Relaxed structures from a DFT study of these cases:
- WF6 adsorbed on a full inhibitor layer of aniline (bound by aniline → C6H6N* + ½ H2; 4.5 per nm²) on bare TiN(100)
- the reaction WF6 → WF5* + F* at a full inhibitor layer of aniline (bound by aniline → C6H6N* + ½ H2; 4.5 per nm²) on bare TiN(100)
- the reaction [C6H6N]* + WF6 → F* + [C6H6N]WF5 at a full inhibitor layer of aniline (bound by aniline → C6H6N* + ½ H2; 4.5 per nm²) on bare TiN(100)
- WF6 adsorbed on a full inhibitor layer of aniline (bound by aniline → C6H6N* + ½ H2; 4.5 per nm²), less one molecule per cell, on bare TiN(100)
- the reaction WF6 → WF5* + F* at a full inhibitor layer of aniline (bound by aniline → C6H6N* + ½ H2; 4.5 per nm²), less one molecule per cell, on bare TiN(100)
- the reaction WF6 → WF6* (between the inhibitors) at a full inhibitor layer of aniline (bound by aniline → C6H6N* + ½ H2; 4.5 per nm²), less one molecule per cell, on bare TiN(100)
- the reaction [C6H5N]H* + WF6 → [C6H5N]WF5* + HF at a full inhibitor layer of aniline (bound by aniline → C6H6N* + ½ H2; 4.5 per nm²), less one molecule per cell, on bare TiN(100)

They can include metastable forms and reference structures, such as a clean host or a free molecule. Learned potentials proposed many of the starting structures, and made any amorphous part.

A slab (C42FH42N87Ti80), relaxed in r2SCAN+rVV10 with the first 80 atoms held:
252
Lattice="13.3585 0 0 0 13.3585 0 0 0 30" pbc="T T F"
N 0 0 6
N 6.679 0 6
Ti 4.676 0.668 6
Ti 11.355 0.668 6
N 2.672 1.336 6
N 9.351 1.336 6
Ti 0.668 2.004 6
Ti 7.347 2.004 6
N 5.343 2.672 6
N 12.023 2.672 6
Ti 3.34 3.34 6
Ti 10.019 3.34 6
N 1.336 4.008 6
N 8.015 4.008 6
Ti 6.011 4.676 6
Ti 12.691 4.676 6
N 4.008 5.343 6
N 10.687 5.343 6
Ti 2.004 6.011 6
Ti 8.683 6.011 6
N 0 6.679 6
N 6.679 6.679 6
Ti 4.676 7.347 6
Ti 11.355 7.347 6
N 2.672 8.015 6
N 9.351 8.015 6
Ti 0.668 8.683 6
Ti 7.347 8.683 6
N 5.343 9.351 6
N 12.023 9.351 6
Ti 3.34 10.019 6
Ti 10.019 10.019 6
N 1.336 10.687 6
N 8.015 10.687 6
Ti 6.011 11.355 6
Ti 12.691 11.355 6
N 4.008 12.023 6
N 10.687 12.023 6
Ti 2.004 12.691 6
Ti 8.683 12.691 6
Ti 0 0 8.112
Ti 6.679 0 8.112
N 4.676 0.668 8.112
N 11.355 0.668 8.112
Ti 2.672 1.336 8.112
Ti 9.351 1.336 8.112
N 0.668 2.004 8.112
N 7.347 2.004 8.112
Ti 5.343 2.672 8.112
Ti 12.023 2.672 8.112
N 3.34 3.34 8.112
N 10.019 3.34 8.112
Ti 1.336 4.008 8.112
Ti 8.015 4.008 8.112
N 6.011 4.676 8.112
N 12.691 4.676 8.112
Ti 4.008 5.343 8.112
Ti 10.687 5.343 8.112
N 2.004 6.011 8.112
N 8.683 6.011 8.112
Ti 0 6.679 8.112
Ti 6.679 6.679 8.112
N 4.676 7.347 8.112
N 11.355 7.347 8.112
Ti 2.672 8.015 8.112
Ti 9.351 8.015 8.112
N 0.668 8.683 8.112
N 7.347 8.683 8.112
Ti 5.343 9.351 8.112
Ti 12.023 9.351 8.112
N 3.34 10.019 8.112
N 10.019 10.019 8.112
Ti 1.336 10.687 8.112
Ti 8.015 10.687 8.112
N 6.011 11.355 8.112
N 12.691 11.355 8.112
Ti 4.008 12.023 8.112
Ti 10.687 12.023 8.112
N 2.004 12.691 8.112
N 8.683 12.691 8.112
N 13.355 0.002 10.249
Ti 4.694 0.65 10.223
Ti 11.363 0.684 10.223
N 2.669 1.338 10.242
N 9.353 1.328 10.248
Ti 0.655 2.038 10.225
Ti 7.357 2.001 10.239
N 5.341 2.674 10.243
Ti 3.316 3.342 10.226
Ti 10.004 3.342 10.231
Ti 6.05 4.678 10.224
Ti 12.718 4.674 10.233
N 4.009 5.34 10.241
N 10.684 5.353 10.249
Ti 1.968 6.004 10.219
Ti 8.638 5.997 10.223
Ti 4.717 7.322 10.212
Ti 11.388 7.365 10.22
N 2.677 8.011 10.246
N 9.356 8.005 10.24
Ti 0.641 8.668 10.218
Ti 7.35 8.686 10.221
N 5.346 9.354 10.234
Ti 3.346 10.026 10.232
Ti 10.016 10.028 10.228
N 1.335 10.684 10.239
Ti 12.677 11.326 10.22
Ti 6.043 11.374 10.227
N 4.01 12.022 10.241
Ti 1.996 12.707 10.238
Ti 8.66 12.676 10.234
N 6.682 0.007 10.259
N 12.016 2.683 10.251
N 1.339 4.01 10.254
N 8.018 3.999 10.261
N 6.683 6.679 10.256
N 13.355 6.677 10.258
N 12.017 9.35 10.267
N 8.022 10.68 10.251
N 10.682 12.028 10.253
Ti 5.34 2.668 12.229
Ti 4.013 5.364 12.241
Ti 10.671 5.355 12.225
Ti 2.687 8.021 12.225
Ti 9.342 8.026 12.225
Ti 5.348 9.34 12.221
Ti 1.347 10.695 12.226
Ti 3.99 12.024 12.249
N 4.648 0.669 12.33
N 11.357 0.657 12.266
Ti 2.653 1.322 12.257
Ti 9.379 1.322 12.27
N 0.676 1.997 12.319
N 7.345 1.991 12.336
N 3.366 3.339 12.322
N 10.015 3.353 12.325
N 6.007 4.656 12.341
N 12.682 4.692 12.343
N 2.026 6.026 12.312
N 8.692 6.028 12.347
N 11.331 7.343 12.319
N 4.668 7.352 12.308
N 0.693 8.692 12.323
N 7.353 8.677 12.292
N 10.018 10.01 12.329
N 6.011 11.355 12.316
N 12.701 11.352 12.312
Ti 10.689 11.997 12.293
N 8.683 12.684 12.315
Ti 13.341 13.356 12.269
Ti 12.01 2.711 12.441
N 3.346 10.015 12.39
N 1.996 12.687 12.392
Ti 1.388 4.007 12.477
Ti 8.008 3.98 12.549
Ti 6.657 6.667 12.534
Ti 13.353 6.679 12.499
Ti 12.032 9.356 12.509
Ti 8.018 10.67 12.517
Ti 6.662 13.355 12.49
H 3.158 1.924 14.323
F 12.074 9.408 14.327
H 4.985 11.34 14.35
N 6.57 0.133 14.498
N 12.024 2.589 14.46
N 1.451 4.005 14.459
N 8.137 3.985 14.515
H 4.17 5.393 14.502
N 6.466 6.848 14.477
N 0.01 6.885 14.478
H 9.62 8.51 14.476
N 7.926 10.605 14.473
H 11.689 4.825 14.61
H 12.986 2.791 14.726
H 0.536 7.724 14.707
H 7.096 0.933 14.843
H 5.747 2.769 14.754
H 9.046 4.358 14.785
H 0.949 4.81 14.828
H 7.362 11.393 14.779
C 11.647 1.353 14.879
H 7.302 7.263 14.891
C 10.273 1.032 14.96
H 9.547 1.847 14.966
C 12.599 0.321 15.092
C 10.825 12.029 15.057
H 8.83 12.818 15.107
C 9.882 13.063 15.056
H 0.29 0.585 15.182
C 2.5 1.937 15.193
C 4.214 6.235 15.198
H 10.521 10.997 15.154
C 12.184 12.363 15.157
H 12.907 11.562 15.268
C 5.001 11.82 15.323
C 1.709 3.081 15.434
C 5.419 6.945 15.361
C 9.159 8.744 15.434
C 11.827 5.355 15.544
C 5.839 12.94 15.522
C 6.042 3.381 15.608
C 7.29 4.026 15.602
C 12.704 6.452 15.594
C 8.332 9.875 15.557
H 3.246 0.076 15.923
H 2.254 5.827 15.942
C 2.635 0.938 16.146
C 3.155 6.406 16.08
H 3.705 10.353 16.182
H 10.179 7.143 16.402
C 4.315 11.229 16.375
C 5.523 7.776 16.494
C 9.533 7.999 16.54
H 10.648 3.94 16.625
H 4.246 2.949 16.687
C 1.144 3.206 16.723
C 5.201 3.458 16.709
C 11.261 4.833 16.699
H 6.453 8.302 16.666
C 5.938 0.077 16.841
C 7.656 4.736 16.763
H 8.604 5.262 16.775
H 0.554 4.088 16.95
C 12.924 7.049 16.855
H 0.212 7.917 16.914
C 7.952 10.254 16.863
H 6.57 0.938 17.03
H 7.331 11.133 16.992
C 3.266 7.262 17.169
C 2.014 1.051 17.383
C 4.472 7.927 17.378
C 1.291 2.207 17.669
C 4.426 11.735 17.664
C 5.573 4.176 17.838
C 9.117 8.365 17.815
C 6.81 4.815 17.854
C 11.505 5.416 17.937
H 2.443 7.366 17.864
C 5.243 12.845 17.881
C 12.335 6.537 17.998
C 8.341 9.512 17.965
H 2.118 0.262 18.117
H 4.598 8.575 18.239
H 3.891 11.274 18.485
H 0.824 2.331 18.64
H 4.902 4.245 18.685
H 7.114 5.397 18.717
H 9.418 7.778 18.674
H 11.062 5.006 18.837
H 5.341 13.258 18.879
H 12.527 7.016 18.952
H 8.024 9.83 18.952

A molecule (C6F5H6NW), relaxed in r2SCAN+rVV10:
19
C6F5H6NW
N -0.651 0.499 -0.979
C 0.262 -0.274 -0.271
C 0.988 -1.267 -0.944
C 1.901 -2.049 -0.259
C 2.11 -1.849 1.102
C 1.4 -0.857 1.769
C 0.481 -0.068 1.097
H -0.575 0.322 -1.979
H 0.821 -1.422 -2.004
H 2.452 -2.816 -0.789
H 2.826 -2.46 1.637
H 1.567 -0.69 2.825
H -0.053 0.71 1.623
W -2.028 1.823 -0.547
F -0.805 2.866 0.387
F -3.309 3.103 -0.08
F -3.372 0.896 -1.437
F -2.358 0.885 1.012
F -1.658 2.648 -2.162

A slab (C42F6H42N87Ti80W), relaxed in r2SCAN+rVV10 with the first 80 atoms held:
258
Lattice="13.3585 0 0 0 13.3585 0 0 0 30" pbc="T T F"
N 0 0 6
N 6.679 0 6
Ti 4.676 0.668 6
Ti 11.355 0.668 6
N 2.672 1.336 6
N 9.351 1.336 6
Ti 0.668 2.004 6
Ti 7.347 2.004 6
N 5.343 2.672 6
N 12.023 2.672 6
Ti 3.34 3.34 6
Ti 10.019 3.34 6
N 1.336 4.008 6
N 8.015 4.008 6
Ti 6.011 4.676 6
Ti 12.691 4.676 6
N 4.008 5.343 6
N 10.687 5.343 6
Ti 2.004 6.011 6
Ti 8.683 6.011 6
N 0 6.679 6
N 6.679 6.679 6
Ti 4.676 7.347 6
Ti 11.355 7.347 6
N 2.672 8.015 6
N 9.351 8.015 6
Ti 0.668 8.683 6
Ti 7.347 8.683 6
N 5.343 9.351 6
N 12.023 9.351 6
Ti 3.34 10.019 6
Ti 10.019 10.019 6
N 1.336 10.687 6
N 8.015 10.687 6
Ti 6.011 11.355 6
Ti 12.691 11.355 6
N 4.008 12.023 6
N 10.687 12.023 6
Ti 2.004 12.691 6
Ti 8.683 12.691 6
Ti 0 0 8.112
Ti 6.679 0 8.112
N 4.676 0.668 8.112
N 11.355 0.668 8.112
Ti 2.672 1.336 8.112
Ti 9.351 1.336 8.112
N 0.668 2.004 8.112
N 7.347 2.004 8.112
Ti 5.343 2.672 8.112
Ti 12.023 2.672 8.112
N 3.34 3.34 8.112
N 10.019 3.34 8.112
Ti 1.336 4.008 8.112
Ti 8.015 4.008 8.112
N 6.011 4.676 8.112
N 12.691 4.676 8.112
Ti 4.008 5.343 8.112
Ti 10.687 5.343 8.112
N 2.004 6.011 8.112
N 8.683 6.011 8.112
Ti 0 6.679 8.112
Ti 6.679 6.679 8.112
N 4.676 7.347 8.112
N 11.355 7.347 8.112
Ti 2.672 8.015 8.112
Ti 9.351 8.015 8.112
N 0.668 8.683 8.112
N 7.347 8.683 8.112
Ti 5.343 9.351 8.112
Ti 12.023 9.351 8.112
N 3.34 10.019 8.112
N 10.019 10.019 8.112
Ti 1.336 10.687 8.112
Ti 8.015 10.687 8.112
N 6.011 11.355 8.112
N 12.691 11.355 8.112
Ti 4.008 12.023 8.112
Ti 10.687 12.023 8.112
N 2.004 12.691 8.112
N 8.683 12.691 8.112
N 13.354 0.006 10.241
Ti 4.684 0.657 10.229
Ti 11.341 0.666 10.234
N 2.677 1.331 10.248
N 9.351 1.332 10.241
Ti 0.689 2.026 10.21
Ti 7.36 1.987 10.235
N 5.342 2.678 10.242
N 12.018 2.68 10.239
Ti 3.314 3.345 10.229
Ti 9.986 3.358 10.225
Ti 6.056 4.693 10.229
Ti 12.725 4.691 10.22
N 4.009 5.344 10.248
N 10.688 5.344 10.246
Ti 1.967 6.013 10.229
Ti 8.649 6.008 10.223
Ti 4.701 7.337 10.229
Ti 11.386 7.331 10.223
N 9.36 8.011 10.24
Ti 0.677 8.675 10.226
Ti 7.348 8.677 10.234
N 5.338 9.359 10.242
N 12.016 9.353 10.238
Ti 3.307 10.03 10.235
Ti 9.982 10.039 10.219
Ti 12.729 11.34 10.215
Ti 6.055 11.366 10.234
N 10.687 12.023 10.244
Ti 1.994 12.685 10.226
Ti 8.644 12.687 10.222
N 6.671 0.004 10.26
N 1.339 4.013 10.255
N 8.015 4 10.259
N 0.002 6.684 10.256
N 6.681 6.686 10.261
N 2.681 8.008 10.25
N 1.338 10.683 10.253
N 8.015 10.682 10.254
N 4.014 12.019 10.25
Ti 5.349 2.658 12.221
Ti 12.04 2.66 12.218
Ti 4.012 5.353 12.239
Ti 9.35 8.026 12.22
Ti 5.361 9.342 12.225
Ti 12.037 9.357 12.224
Ti 10.69 12.03 12.23
Ti 13.35 13.351 12.233
N 4.644 0.671 12.329
Ti 9.35 1.33 12.274
Ti 2.644 1.35 12.293
N 0.654 1.995 12.279
N 7.34 1.983 12.309
N 3.362 3.346 12.341
N 10.038 3.348 12.309
N 6.018 4.678 12.34
N 12.672 4.676 12.316
Ti 10.695 5.339 12.257
N 8.705 6.016 12.33
N 4.662 7.352 12.344
N 11.346 7.366 12.325
Ti 2.661 8.023 12.262
N 0.668 8.672 12.303
N 7.358 8.682 12.336
N 3.352 10.027 12.347
N 10.036 10.02 12.336
N 6.011 11.355 12.337
N 12.674 11.366 12.348
Ti 3.988 12.029 12.252
N 1.998 12.692 12.336
N 8.691 12.699 12.324
N 11.362 0.669 12.382
N 2.016 6.018 12.355
Ti 1.368 4.024 12.491
Ti 8.035 3.998 12.502
Ti 6.67 6.67 12.533
Ti 13.328 6.686 12.532
Ti 1.34 10.687 12.504
Ti 6.65 13.345 12.532
Ti 8.057 10.684 12.56
H 10.077 2.081 14.153
H 10.596 6.321 14.303
H 4.912 4.795 14.438
H 3.219 8.852 14.362
N 6.471 0.102 14.502
H 3.129 1.928 14.532
N 1.227 3.788 14.453
N 8.005 3.765 14.471
N 13.264 6.619 14.503
N 6.694 6.802 14.514
N 1.148 10.537 14.466
N 8.099 10.77 14.506
H 10.035 8.901 14.641
H 5.355 11.03 14.704
H 6.956 0.935 14.83
H 0.551 4.437 14.844
H 7.332 7.526 14.841
H 0.463 11.186 14.844
H 7.57 11.609 14.759
C 2.154 1.599 14.903
H 7.361 4.4 14.936
H 0.797 6.861 14.933
C 9.403 1.835 14.971
C 1.13 2.563 15.057
C 11.047 5.853 15.177
C 2.543 8.689 15.201
C 8.42 2.788 15.331
H 2.827 12.971 15.348
C 5.132 5.17 15.433
C 12.417 6.065 15.435
C 1.479 9.595 15.4
H 10.501 0.076 15.495
C 2.026 0.33 15.46
C 5.063 11.72 15.488
C 5.589 13.028 15.479
C 6.081 6.203 15.589
C 9.6 9.182 15.598
C 8.595 10.168 15.64
C 9.739 0.78 15.814
C 13.343 2.195 15.789
H 12.554 2.927 15.94
H 9.148 5.26 15.936
H 3.74 7.113 16.015
C 10.204 5.33 16.15
C 2.899 7.771 16.185
C 0.891 13.346 16.183
C 13.239 0.934 16.352
H 3.765 3.809 16.363
C 5.235 0.515 16.55
H 5.585 1.54 16.541
C 4.506 4.584 16.525
C 7.884 2.68 16.633
C 0.775 9.502 16.62
H 3.964 10.239 16.575
C 4.309 11.264 16.567
C 12.894 5.679 16.707
H 10.913 7.908 16.71
H 0.833 12.381 16.671
C 10.114 8.636 16.769
H 13.287 10.162 16.786
H 12.366 0.697 16.949
H 0.587 5.817 16.932
C 6.387 6.599 16.909
C 8.11 10.549 16.91
H 7.163 3.424 16.963
H 7.329 11.3 16.964
C 9.142 0.652 17.058
H 7.117 7.39 17.062
C 10.695 4.952 17.391
C 2.21 7.718 17.389
C 8.24 1.636 17.468
C 4.474 0.056 17.609
C 1.142 8.592 17.593
C 4.017 12.098 17.637
C 12.05 5.137 17.66
H 9.392 13.183 17.709
C 4.817 4.994 17.816
F 2.279 2.657 17.874
C 5.764 6.004 17.993
C 9.623 9.023 18.009
H 10.032 4.538 18.14
C 8.611 9.979 18.067
H 2.497 7.004 18.151
H 4.231 0.732 18.42
H 7.791 1.575 18.453
H 0.581 8.552 18.52
H 3.432 11.736 18.474
H 12.458 4.854 18.622
H 4.333 4.538 18.67
H 10.027 8.587 18.915
H 6.017 6.336 18.993
H 8.211 10.29 19.025
F 13.261 2.459 19.055
F 1.826 0.767 19.636
W 1.664 2.618 19.63
F 1.508 4.478 19.562
F 3.43 2.777 20.207
F 1.099 2.619 21.392

A slab (C42F6H42N87Ti80W), relaxed in r2SCAN+rVV10 with the first 80 atoms held:
258
Lattice="13.3585 0 0 0 13.3585 0 0 0 30" pbc="T T F"
N 0 0 6
N 6.679 0 6
Ti 4.676 0.668 6
Ti 11.355 0.668 6
N 2.672 1.336 6
N 9.351 1.336 6
Ti 0.668 2.004 6
Ti 7.347 2.004 6
N 5.343 2.672 6
N 12.023 2.672 6
Ti 3.34 3.34 6
Ti 10.019 3.34 6
N 1.336 4.008 6
N 8.015 4.008 6
Ti 6.011 4.676 6
Ti 12.691 4.676 6
N 4.008 5.343 6
N 10.687 5.343 6
Ti 2.004 6.011 6
Ti 8.683 6.011 6
N 0 6.679 6
N 6.679 6.679 6
Ti 4.676 7.347 6
Ti 11.355 7.347 6
N 2.672 8.015 6
N 9.351 8.015 6
Ti 0.668 8.683 6
Ti 7.347 8.683 6
N 5.343 9.351 6
N 12.023 9.351 6
Ti 3.34 10.019 6
Ti 10.019 10.019 6
N 1.336 10.687 6
N 8.015 10.687 6
Ti 6.011 11.355 6
Ti 12.691 11.355 6
N 4.008 12.023 6
N 10.687 12.023 6
Ti 2.004 12.691 6
Ti 8.683 12.691 6
Ti 0 0 8.112
Ti 6.679 0 8.112
N 4.676 0.668 8.112
N 11.355 0.668 8.112
Ti 2.672 1.336 8.112
Ti 9.351 1.336 8.112
N 0.668 2.004 8.112
N 7.347 2.004 8.112
Ti 5.343 2.672 8.112
Ti 12.023 2.672 8.112
N 3.34 3.34 8.112
N 10.019 3.34 8.112
Ti 1.336 4.008 8.112
Ti 8.015 4.008 8.112
N 6.011 4.676 8.112
N 12.691 4.676 8.112
Ti 4.008 5.343 8.112
Ti 10.687 5.343 8.112
N 2.004 6.011 8.112
N 8.683 6.011 8.112
Ti 0 6.679 8.112
Ti 6.679 6.679 8.112
N 4.676 7.347 8.112
N 11.355 7.347 8.112
Ti 2.672 8.015 8.112
Ti 9.351 8.015 8.112
N 0.668 8.683 8.112
N 7.347 8.683 8.112
Ti 5.343 9.351 8.112
Ti 12.023 9.351 8.112
N 3.34 10.019 8.112
N 10.019 10.019 8.112
Ti 1.336 10.687 8.112
Ti 8.015 10.687 8.112
N 6.011 11.355 8.112
N 12.691 11.355 8.112
Ti 4.008 12.023 8.112
Ti 10.687 12.023 8.112
N 2.004 12.691 8.112
N 8.683 12.691 8.112
N 13.355 0.004 10.246
Ti 4.691 0.651 10.224
Ti 11.363 0.67 10.241
N 9.355 1.33 10.236
Ti 0.67 2.018 10.217
Ti 7.357 2.001 10.227
N 5.339 2.678 10.242
Ti 3.316 3.35 10.232
Ti 10.004 3.355 10.238
Ti 6.057 4.694 10.225
Ti 12.716 4.676 10.237
N 4.008 5.345 10.245
Ti 1.965 6.021 10.224
Ti 8.651 5.999 10.23
Ti 4.701 7.337 10.225
Ti 11.387 7.324 10.224
N 2.681 8.012 10.247
N 9.36 8.006 10.242
Ti 0.675 8.676 10.221
Ti 7.35 8.678 10.233
N 5.338 9.358 10.24
N 12.014 9.354 10.239
Ti 3.308 10.032 10.235
Ti 9.981 10.034 10.219
Ti 6.053 11.362 10.229
Ti 12.729 11.351 10.223
N 10.686 12.024 10.243
Ti 1.98 12.688 10.236
Ti 8.641 12.681 10.219
N 6.673 0.006 10.255
N 2.675 1.334 10.25
N 12.018 2.678 10.254
N 1.339 4.014 10.257
N 8.022 4 10.258
N 10.687 5.341 10.255
N 6.682 6.686 10.261
N 13.357 6.68 10.251
N 1.337 10.683 10.253
N 8.015 10.68 10.251
N 4.009 12.02 10.251
Ti 9.34 1.337 12.239
Ti 5.348 2.658 12.22
Ti 4.02 5.351 12.229
Ti 9.349 8.023 12.221
Ti 5.358 9.341 12.222
Ti 12.033 9.36 12.222
Ti 10.681 12.026 12.227
N 4.642 0.673 12.32
Ti 2.649 1.354 12.274
N 0.67 1.993 12.257
N 7.344 1.995 12.31
Ti 12.057 2.64 12.29
N 3.366 3.342 12.348
N 10.038 3.331 12.342
N 6.01 4.681 12.335
N 12.682 4.679 12.334
Ti 10.7 5.328 12.274
N 2.017 6.03 12.342
N 8.702 6.014 12.335
N 4.661 7.352 12.341
N 11.345 7.366 12.328
Ti 2.662 8.018 12.262
N 0.666 8.668 12.287
N 7.357 8.678 12.331
N 3.352 10.027 12.349
N 10.029 10.017 12.345
N 6.008 11.349 12.321
N 12.669 11.358 12.346
Ti 3.988 12.031 12.26
N 2.01 12.685 12.335
N 8.687 12.699 12.325
Ti 13.35 13.336 12.308
N 11.337 0.657 12.353
Ti 1.338 4.077 12.433
Ti 8.035 3.995 12.517
Ti 6.668 6.672 12.52
Ti 13.324 6.708 12.549
Ti 1.339 10.68 12.49
Ti 6.653 13.342 12.491
Ti 8.044 10.678 12.558
H 9.648 1.8 14.332
H 10.621 6.476 14.389
H 3.252 8.898 14.394
N 1.083 10.466 14.446
N 6.455 0.104 14.459
N 7.991 3.884 14.479
N 1.569 4.001 14.512
H 5.018 4.728 14.509
N 13.29 6.619 14.497
N 6.684 6.826 14.514
N 8.005 10.763 14.499
H 5.037 11.197 14.605
H 2.57 4.025 14.688
H 9.926 8.892 14.71
H 7.444 11.591 14.724
H 7.032 0.867 14.807
C 1.071 2.789 14.849
H 7.298 7.579 14.821
H 0.295 10.999 14.795
C 13.014 2.617 14.918
H 7.511 4.698 14.854
H 0.873 6.698 14.877
C 13.299 0.208 14.959
C 12.481 1.35 15.001
C 1.893 1.642 15.027
H 12.386 3.498 14.998
C 1.328 0.376 15.067
H 11.419 1.229 15.139
H 12.842 12.602 15.141
H 2.967 1.763 15.157
C 9.046 1.836 15.239
C 11.074 5.923 15.209
C 2.538 8.666 15.183
H 1.961 12.864 15.181
C 1.404 9.488 15.345
C 4.765 11.946 15.346
C 12.465 6.02 15.411
C 5.471 13.166 15.375
C 8.258 2.979 15.468
C 5.164 5.184 15.485
C 6.055 6.273 15.603
C 9.47 9.19 15.653
C 8.473 10.184 15.655
H 9.181 5.373 16.018
H 3.783 7.153 16.038
H 9.795 13.322 15.983
C 9.212 0.852 16.206
C 10.25 5.347 16.169
C 2.887 7.741 16.165
C 5.177 0.704 16.422
H 3.397 10.648 16.36
C 3.88 11.616 16.369
H 5.698 1.654 16.451
H 3.875 3.79 16.485
C 0.617 9.295 16.498
C 4.546 4.636 16.602
C 12.982 5.47 16.603
H 13.076 9.889 16.617
C 7.758 3.148 16.779
H 0.692 5.51 16.764
H 10.75 7.932 16.818
C 9.956 8.667 16.845
C 6.304 6.766 16.903
C 7.968 10.603 16.904
H 7.197 11.367 16.924
F 11.372 11.747 16.912
H 7.199 4.047 17.013
H 6.995 7.596 17.026
C 10.779 4.793 17.324
C 2.123 7.6 17.313
C 4.276 0.374 17.417
C 3.629 12.498 17.411
C 8.647 1.005 17.464
C 12.157 4.86 17.528
C 0.976 8.382 17.467
C 7.956 2.183 17.748
F 0.437 12.239 17.757
C 4.791 5.146 17.871
C 5.679 6.214 18.007
F 11.906 0.685 18.064
H 10.131 4.325 18.054
H 2.417 6.891 18.076
C 9.445 9.09 18.066
C 8.445 10.06 18.084
H 8.773 0.238 18.217
H 4.08 1.084 18.214
H 2.934 12.232 18.195
H 0.354 8.276 18.348
H 12.591 4.425 18.422
W 12.114 12.265 18.562
H 7.545 2.339 18.739
H 4.307 4.716 18.739
H 5.887 6.623 18.989
H 9.839 8.687 18.99
H 8.045 10.41 19.028
F 12.314 10.474 19.024
F 10.423 12.27 19.336
F 12.885 12.786 20.166
